Relaxed structures from a DFT study of Al(C2H5)F adsorbed on Al/Ni-terminated NiAl(110)

They can include metastable forms and reference structures, such as a clean host or a free molecule. Learned potentials proposed many of the starting structures, and made any amorphous part.

A slab (Al33C2FH5Ni32), relaxed in rev-vdW-DF2 with the first 32 atoms held:
73
Lattice="9.9787 0 0 -3.3262 9.408 0 0 0 25" pbc="T T F"
Ni 0 0 6
Al 2.495 0 6
Ni 4.989 0 6
Al 7.484 0 6
Al -0.832 2.352 6
Ni 1.663 2.352 6
Al 4.158 2.352 6
Ni 6.652 2.352 6
Ni -1.663 4.704 6
Al 0.832 4.704 6
Ni 3.326 4.704 6
Al 5.821 4.704 6
Al -2.495 7.056 6
Ni 0 7.056 6
Al 2.495 7.056 6
Ni 4.989 7.056 6
Al 0.832 1.176 8.037
Ni 3.326 1.176 8.037
Al 5.821 1.176 8.037
Ni 8.316 1.176 8.037
Ni 0 3.528 8.037
Al 2.495 3.528 8.037
Ni 4.989 3.528 8.037
Al 7.484 3.528 8.037
Al -0.832 5.88 8.037
Ni 1.663 5.88 8.037
Al 4.158 5.88 8.037
Ni 6.653 5.88 8.037
Ni -1.663 8.232 8.037
Al 0.832 8.232 8.037
Ni 3.326 8.232 8.037
Al 5.821 8.232 8.037
Ni 5.002 0.001 10.033
Ni 9.975 0.002 10.028
Al -0.828 2.35 10.038
Al 4.162 2.346 10.037
Ni 1.66 2.355 10.028
Ni 3.319 4.699 10.033
Ni 0.003 7.044 10.033
Al -2.487 7.054 10.037
Ni 4.992 7.065 10.033
Al 7.486 0.003 10.068
Ni 6.678 2.367 10.074
Al 0.83 4.702 10.067
Al 5.811 4.711 10.06
Ni 8.31 4.675 10.073
Al 2.498 7.054 10.067
Al -0.816 9.397 10.051
Ni 3.36 1.176 11.968
Ni 8.377 1.21 12.01
Ni -0.011 3.46 12.009
Ni 4.942 3.511 11.954
Ni 1.669 5.874 11.992
Ni 6.652 5.93 11.954
Ni -1.652 8.201 11.968
Ni 3.334 8.229 11.992
Al 0.896 1.131 12.095
Al 5.846 1.169 12.156
Al 2.476 3.519 12.171
Al -0.817 5.859 12.156
Al 4.162 5.877 12.162
Al 0.842 8.225 12.16
Al 5.823 8.253 12.171
Al 7.38 3.602 12.295
Al 9.111 2.381 14.041
F 7.627 3.428 14.2
H 0.893 0.059 15.338
H 1.914 1.504 15.326
C 1.065 1.025 15.84
C -0.188 1.911 15.822
H 8.961 1.422 16.366
H -0.001 2.86 16.356
H 1.393 0.801 16.868

A slab (Al33C2FH5Ni32), relaxed in rev-vdW-DF2 with the first 32 atoms held:
73
Lattice="9.9787 0 0 -3.3262 9.408 0 0 0 25" pbc="T T F"
Ni 0 0 6
Al 2.495 0 6
Ni 4.989 0 6
Al 7.484 0 6
Al -0.832 2.352 6
Ni 1.663 2.352 6
Al 4.158 2.352 6
Ni 6.652 2.352 6
Ni -1.663 4.704 6
Al 0.832 4.704 6
Ni 3.326 4.704 6
Al 5.821 4.704 6
Al -2.495 7.056 6
Ni 0 7.056 6
Al 2.495 7.056 6
Ni 4.989 7.056 6
Al 0.832 1.176 8.037
Ni 3.326 1.176 8.037
Al 5.821 1.176 8.037
Ni 8.316 1.176 8.037
Ni 0 3.528 8.037
Al 2.495 3.528 8.037
Ni 4.989 3.528 8.037
Al 7.484 3.528 8.037
Al -0.832 5.88 8.037
Ni 1.663 5.88 8.037
Al 4.158 5.88 8.037
Ni 6.653 5.88 8.037
Ni -1.663 8.232 8.037
Al 0.832 8.232 8.037
Ni 3.326 8.232 8.037
Al 5.821 8.232 8.037
Ni -0.002 0.011 10.035
Al 2.488 0.001 10.038
Ni 6.661 2.357 10.034
Ni -1.66 4.701 10.029
Al 0.828 4.705 10.036
Al 5.817 4.71 10.038
Ni 0.004 7.053 10.027
Ni 4.979 7.055 10.034
Ni 1.661 9.399 10.033
Al 7.481 0.002 10.067
Al 4.168 2.345 10.06
Al -0.83 2.354 10.067
Ni 1.669 2.38 10.074
Ni 3.302 4.689 10.072
Al 2.495 7.055 10.065
Al 7.47 7.067 10.051
Ni 3.327 1.127 11.955
Ni 8.31 1.182 11.992
Ni 5.037 3.544 11.955
Ni 0.011 3.596 12.011
Ni 1.606 5.847 11.999
Ni 6.62 5.882 11.969
Ni 3.318 8.235 11.992
Ni -1.675 8.262 11.97
Al -0.896 5.927 12.098
Al 0.818 1.198 12.156
Al 5.817 1.178 12.163
Al 7.503 3.538 12.173
Al 4.133 5.887 12.155
Al 0.829 8.211 12.172
Al 5.81 8.24 12.161
Al 2.599 3.456 12.296
Al 0.861 4.682 14.033
F 2.35 3.639 14.198
H -0.737 5.71 15.722
C 0.283 5.297 15.805
H 1.306 7.242 15.77
C 1.241 6.343 16.403
H 0.207 4.417 16.468
H 2.263 5.948 16.509
H 0.913 6.67 17.402

A slab (Al33C2FH5Ni32), relaxed in rev-vdW-DF2 with the first 32 atoms held:
73
Lattice="9.9787 0 0 -3.3262 9.408 0 0 0 25" pbc="T T F"
Ni 0 0 6
Al 2.495 0 6
Ni 4.989 0 6
Al 7.484 0 6
Al -0.832 2.352 6
Ni 1.663 2.352 6
Al 4.158 2.352 6
Ni 6.652 2.352 6
Ni -1.663 4.704 6
Al 0.832 4.704 6
Ni 3.326 4.704 6
Al 5.821 4.704 6
Al -2.495 7.056 6
Ni 0 7.056 6
Al 2.495 7.056 6
Ni 4.989 7.056 6
Al 0.832 1.176 8.037
Ni 3.326 1.176 8.037
Al 5.821 1.176 8.037
Ni 8.316 1.176 8.037
Ni 0 3.528 8.037
Al 2.495 3.528 8.037
Ni 4.989 3.528 8.037
Al 7.484 3.528 8.037
Al -0.832 5.88 8.037
Ni 1.663 5.88 8.037
Al 4.158 5.88 8.037
Ni 6.653 5.88 8.037
Ni -1.663 8.232 8.037
Al 0.832 8.232 8.037
Ni 3.326 8.232 8.037
Al 5.821 8.232 8.037
Ni 4.992 0.009 10.033
Ni 1.675 2.353 10.033
Ni 6.649 2.354 10.028
Al 0.836 4.698 10.037
Al 5.824 4.702 10.038
Ni 8.313 4.706 10.028
Ni -0.008 7.051 10.033
Al 4.165 9.406 10.037
Ni 6.655 9.396 10.033
Al -0.816 2.341 10.051
Al 4.159 2.354 10.067
Ni 3.351 4.719 10.073
Ni 4.984 7.027 10.074
Al 2.485 7.063 10.06
Al 7.482 7.053 10.068
Al -0.828 9.405 10.067
Ni 8.327 1.144 11.968
Ni 3.334 1.173 11.992
Ni 0.033 3.528 11.968
Ni 5.049 3.56 12.008
Ni 6.641 5.811 12.011
Ni 1.616 5.863 11.954
Ni -1.657 8.226 11.992
Ni 3.326 8.282 11.954
Al 7.548 3.482 12.095
Al 0.842 1.168 12.16
Al 5.823 1.196 12.171
Al 2.519 3.521 12.156
Al -0.85 5.871 12.171
Al 0.836 8.229 12.162
Al 5.835 8.21 12.156
Al 4.054 5.953 12.295
Al 5.78 4.725 14.041
F 4.299 5.776 14.2
H 7.612 2.444 15.302
H 8.572 3.929 15.367
C 7.732 3.398 15.842
C 6.444 4.232 15.822
H 5.624 3.692 16.33
H 6.578 5.171 16.389
H 8.043 3.151 16.869

A slab (Al33C2FH5Ni32), relaxed in rev-vdW-DF2 with the first 32 atoms held:
73
Lattice="9.9787 0 0 -3.3262 9.408 0 0 0 25" pbc="T T F"
Ni 0 0 6
Al 2.495 0 6
Ni 4.989 0 6
Al 7.484 0 6
Al -0.832 2.352 6
Ni 1.663 2.352 6
Al 4.158 2.352 6
Ni 6.652 2.352 6
Ni -1.663 4.704 6
Al 0.832 4.704 6
Ni 3.326 4.704 6
Al 5.821 4.704 6
Al -2.495 7.056 6
Ni 0 7.056 6
Al 2.495 7.056 6
Ni 4.989 7.056 6
Al 0.832 1.176 8.037
Ni 3.326 1.176 8.037
Al 5.821 1.176 8.037
Ni 8.316 1.176 8.037
Ni 0 3.528 8.037
Al 2.495 3.528 8.037
Ni 4.989 3.528 8.037
Al 7.484 3.528 8.037
Al -0.832 5.88 8.037
Ni 1.663 5.88 8.037
Al 4.158 5.88 8.037
Ni 6.653 5.88 8.037
Ni -1.663 8.232 8.037
Al 0.832 8.232 8.037
Ni 3.326 8.232 8.037
Al 5.821 8.232 8.037
Ni 4.988 0.01 10.034
Al 7.477 0.001 10.038
Ni 1.672 2.357 10.033
Al 0.829 4.71 10.037
Ni 3.33 4.701 10.03
Al 5.818 4.704 10.037
Ni -0.009 7.055 10.034
Ni 4.993 7.053 10.028
Ni 6.65 9.399 10.033
Al 2.492 0.002 10.067
Al -0.821 2.345 10.06
Al 4.16 2.353 10.067
Ni 6.659 2.38 10.074
Ni 8.292 4.688 10.072
Al -2.494 7.055 10.065
Al 2.481 7.066 10.051
Ni 8.317 1.125 11.954
Ni 3.321 1.182 11.992
Ni 0.049 3.544 11.954
Ni 5.001 3.596 12.012
Ni 6.596 5.847 11.999
Ni 1.631 5.882 11.969
Ni -1.671 8.234 11.992
Ni 3.314 8.262 11.97
Al 4.094 5.926 12.099
Al 0.828 1.178 12.163
Al 5.807 1.197 12.156
Al 2.514 3.537 12.173
Al -0.855 5.886 12.155
Al 0.821 8.239 12.161
Al 5.819 8.21 12.172
Al 7.589 3.455 12.294
Al 5.855 4.681 14.034
F 7.343 3.633 14.194
H 4.332 5.805 15.734
C 5.302 5.284 15.817
H 6.525 7.11 15.877
H 5.12 4.393 16.444
C 6.354 6.199 16.471
H 7.326 5.692 16.575
H 6.044 6.519 17.478

A slab (Al33C2FH5Ni32), relaxed in rev-vdW-DF2 with the first 32 atoms held:
73
Lattice="9.9787 0 0 -3.3262 9.408 0 0 0 25" pbc="T T F"
Ni 0 0 6
Al 2.495 0 6
Ni 4.989 0 6
Al 7.484 0 6
Al -0.832 2.352 6
Ni 1.663 2.352 6
Al 4.158 2.352 6
Ni 6.652 2.352 6
Ni -1.663 4.704 6
Al 0.832 4.704 6
Ni 3.326 4.704 6
Al 5.821 4.704 6
Al -2.495 7.056 6
Ni 0 7.056 6
Al 2.495 7.056 6
Ni 4.989 7.056 6
Al 0.832 1.176 8.037
Ni 3.326 1.176 8.037
Al 5.821 1.176 8.037
Ni 8.316 1.176 8.037
Ni 0 3.528 8.037
Al 2.495 3.528 8.037
Ni 4.989 3.528 8.037
Al 7.484 3.528 8.037
Al -0.832 5.88 8.037
Ni 1.663 5.88 8.037
Al 4.158 5.88 8.037
Ni 6.653 5.88 8.037
Ni -1.663 8.232 8.037
Al 0.832 8.232 8.037
Ni 3.326 8.232 8.037
Al 5.821 8.232 8.037
Ni 0.008 0.005 10.033
Ni 1.666 2.349 10.029
Al 4.154 2.353 10.036
Al 9.143 2.358 10.038
Ni 3.33 4.702 10.027
Ni 8.306 4.703 10.034
Ni 4.987 7.047 10.033
Ni -0.002 7.067 10.035
Al 2.488 7.058 10.038
Al 2.496 0.001 10.067
Ni 4.995 0.028 10.074
Ni 6.628 2.337 10.072
Al 0.817 4.715 10.051
Al 5.821 4.703 10.065
Al 7.481 7.058 10.067
Al 4.167 9.401 10.06
Ni 3.337 1.243 12.01
Ni 8.362 1.192 11.955
Ni -0.033 3.53 11.969
Ni 4.931 3.495 12
Ni 1.651 5.91 11.97
Ni 6.644 5.883 11.992
Ni -1.669 8.238 11.992
Ni 3.327 8.183 11.955
Al 2.43 3.575 12.098
Al 0.85 1.186 12.173
Al 7.459 3.535 12.155
Al -0.843 5.888 12.161
Al 4.155 5.859 12.172
Al 5.817 8.234 12.163
Al 0.818 8.254 12.156
Al 5.924 1.104 12.297
Al 4.184 2.327 14.033
F 5.675 1.287 14.199
H 2.577 3.357 15.71
C 3.593 2.935 15.803
H 4.636 4.871 15.791
C 4.551 3.97 16.42
H 3.5 2.053 16.461
H 5.567 3.564 16.541
H 4.209 4.298 17.415
